Relaxed structures: Hf3Cu6Ga5

One point defect at a time was put into Hf3Cu6Ga5: Cu vacancy (6-fold site); Ga vacancy (8-fold site); Hf vacancy (17-fold site). The perfect cell has 28 atoms. Its lattice was held, and the atoms relaxed.

A neutral Cu vacancy (6-fold site) in Hf3Cu6Ga5 (C2/m), 28-atom cell, relaxed in r2SCAN:
27
Lattice="2.023 -4.3774 5.8289 2.023 4.3774 5.8289 -8.0921 0 0" pbc="T T T"
Ga -2.018 -1.154 1.536
Ga -6.075 -1.168 1.586
Ga -6.213 1.349 1.93
Ga -1.882 1.347 1.936
Hf 0 -0.053 3.419
Hf -4.049 -0.019 3.394
Cu -6.077 -1.866 4.031
Cu -2.018 -1.882 4.004
Cu -6.082 1.905 4.328
Cu -2.002 1.953 4.329
Ga -4.063 3.179 4.298
Ga 0.026 3.19 4.42
Cu -4.03 -1.614 5.811
Cu -0.014 -1.617 5.811
Ga -2.036 -0.144 5.818
Cu -4.053 1.265 5.834
Hf -2.047 -4.003 5.855
Hf -6.053 -3.93 5.871
Ga 2.04 -0.204 5.882
Cu 0.009 1.206 5.859
Cu -2.019 1.93 7.312
Cu 2.019 1.873 7.314
Cu -2.028 -1.936 7.64
Hf -4.012 -0.074 8.249
Hf -0.034 -0.098 8.264
Ga 2.02 1.225 9.705
Ga -2.024 1.262 9.718

A neutral Cu vacancy (6-fold site) in Hf3Cu6Ga5 (C2/m), 28-atom cell, relaxed in PBEsol:
27
Lattice="2.0171 -4.3496 5.8009 2.0171 4.3496 5.8009 -8.0687 0 0.0002" pbc="T T T"
Ga -2.013 -1.133 1.516
Ga -6.056 -1.146 1.557
Ga -6.212 1.355 1.936
Ga -1.861 1.351 1.944
Hf 0.001 -0.063 3.406
Hf -4.037 -0.02 3.372
Cu -2.015 -1.864 3.971
Cu -6.057 -1.844 3.998
Cu -6.061 1.879 4.337
Cu -2.001 1.937 4.335
Ga -4.053 3.163 4.297
Ga 0.026 3.163 4.371
Hf -2.036 -3.959 5.824
Hf 2.029 -3.888 5.838
Cu -4.011 -1.609 5.777
Cu -0.022 -1.619 5.78
Ga -2.026 -0.153 5.797
Cu -4.044 1.234 5.809
Cu 0.012 1.192 5.831
Ga 2.029 -0.233 5.893
Cu -2.013 1.922 7.261
Cu 2.013 1.877 7.258
Cu -2.022 -1.923 7.619
Hf -4.005 -0.079 8.214
Hf -0.029 -0.101 8.226
Ga 2.015 1.222 9.644
Ga -2.018 1.253 9.657

A neutral Ga vacancy (8-fold site) in Hf3Cu6Ga5 (C2/m), 28-atom cell, relaxed in r2SCAN:
{"group": "C2/m", "cell": {"a": 12.34, "b": 8.755, "c": 8.092, "beta": 109.14}, "sites": [["Cu", "8j", 0.0011, 0.3375, 0.7473], ["Cu", "8j", 0.1213, 0.3122, 0.0606], ["Cu", "8j", 0.1388, 0.2761, 0.5702], ["Ga", "2d", 0, 0.5, 0.5], ["Ga", "8j", 0.1511, 0.1458, 0.3174], ["Ga", "8j", 0.1594, 0.145, 0.8385], ["Hf", "2a", 0, 0, 0], ["Hf", "2c", 0, 0, 0.5], ["Hf", "4i", 0.2054, 0.5, 0.8417], ["Hf", "4i", 0.2094, 0.5, 0.3665]]}

A neutral Ga vacancy (8-fold site) in Hf3Cu6Ga5 (C2/m), 28-atom cell, relaxed in PBEsol:
{"group": "C2/m", "cell": {"a": 12.283, "b": 8.699, "c": 8.069, "beta": 109.17}, "sites": [["Cu", "8j", 0.001, 0.3384, 0.7466], ["Cu", "8j", 0.12, 0.3186, 0.0601], ["Cu", "8j", 0.1388, 0.2754, 0.5703], ["Ga", "2d", 0, 0.5, 0.5], ["Ga", "8j", 0.1509, 0.1465, 0.3158], ["Ga", "8j", 0.1594, 0.1456, 0.8403], ["Hf", "2a", 0, 0, 0], ["Hf", "2c", 0, 0, 0.5], ["Hf", "4i", 0.2054, 0.5, 0.8405], ["Hf", "4i", 0.2103, 0.5, 0.3684]]}

A neutral Hf vacancy (17-fold site) in Hf3Cu6Ga5 (C2/m), 28-atom cell, relaxed in r2SCAN:
27
Lattice="2.023 -4.3774 5.8289 2.023 4.3774 5.8289 -8.0921 0 0" pbc="T T T"
Ga -6.155 -1.225 1.847
Ga -6.155 1.225 1.847
Ga -1.93 -1.223 1.927
Ga -1.93 1.223 1.927
Hf -4.071 0 3.416
Cu -6.056 -1.96 4.286
Cu -6.056 1.96 4.286
Cu -2.029 -1.896 4.363
Cu -2.029 1.896 4.363
Ga 1.955 0 5.717
Cu -0.011 -1.602 5.832
Cu -4.052 -1.477 5.829
Cu -4.052 1.477 5.829
Cu -0.011 1.602 5.832
Ga -1.988 0 5.929
Cu 2.021 -1.871 7.292
Cu 2.021 1.871 7.292
Cu -2.02 -2.003 7.407
Cu -2.02 2.003 7.407
Hf -4.031 0 8.23
Hf -0.005 0 8.17
Ga 2.006 -1.266 9.734
Ga 2.006 1.266 9.734
Ga -1.995 -1.238 9.819
Ga -1.995 1.238 9.819
Hf 0.08 0 11.64
Hf 3.993 0 11.63

A neutral Hf vacancy (17-fold site) in Hf3Cu6Ga5 (C2/m), 28-atom cell, relaxed in PBEsol:
27
Lattice="2.0171 -4.3496 5.8009 2.0171 4.3496 5.8009 -8.0687 0 0.0002" pbc="T T T"
Ga -6.143 -1.222 1.837
Ga -6.143 1.222 1.837
Ga -1.914 -1.218 1.939
Ga -1.914 1.218 1.939
Hf -4.062 0 3.393
Cu -6.037 -1.961 4.262
Cu -6.037 1.961 4.262
Cu -2.025 -1.884 4.354
Cu -2.025 1.884 4.354
Ga 1.922 0 5.653
Cu -0.013 -1.611 5.807
Cu -4.041 -1.444 5.801
Cu -4.041 1.444 5.801
Cu -0.013 1.611 5.807
Ga -1.968 0 5.91
Cu 2.015 -1.84 7.242
Cu 2.015 1.84 7.242
Cu -2.013 -1.994 7.376
Cu -2.013 1.994 7.376
Hf -0.011 0 8.13
Hf -4.011 0 8.197
Ga 1.995 -1.26 9.671
Ga 1.995 1.26 9.671
Ga -1.984 -1.23 9.781
Ga -1.984 1.23 9.781
Hf 0.093 0 11.59
Hf 3.971 0 11.569
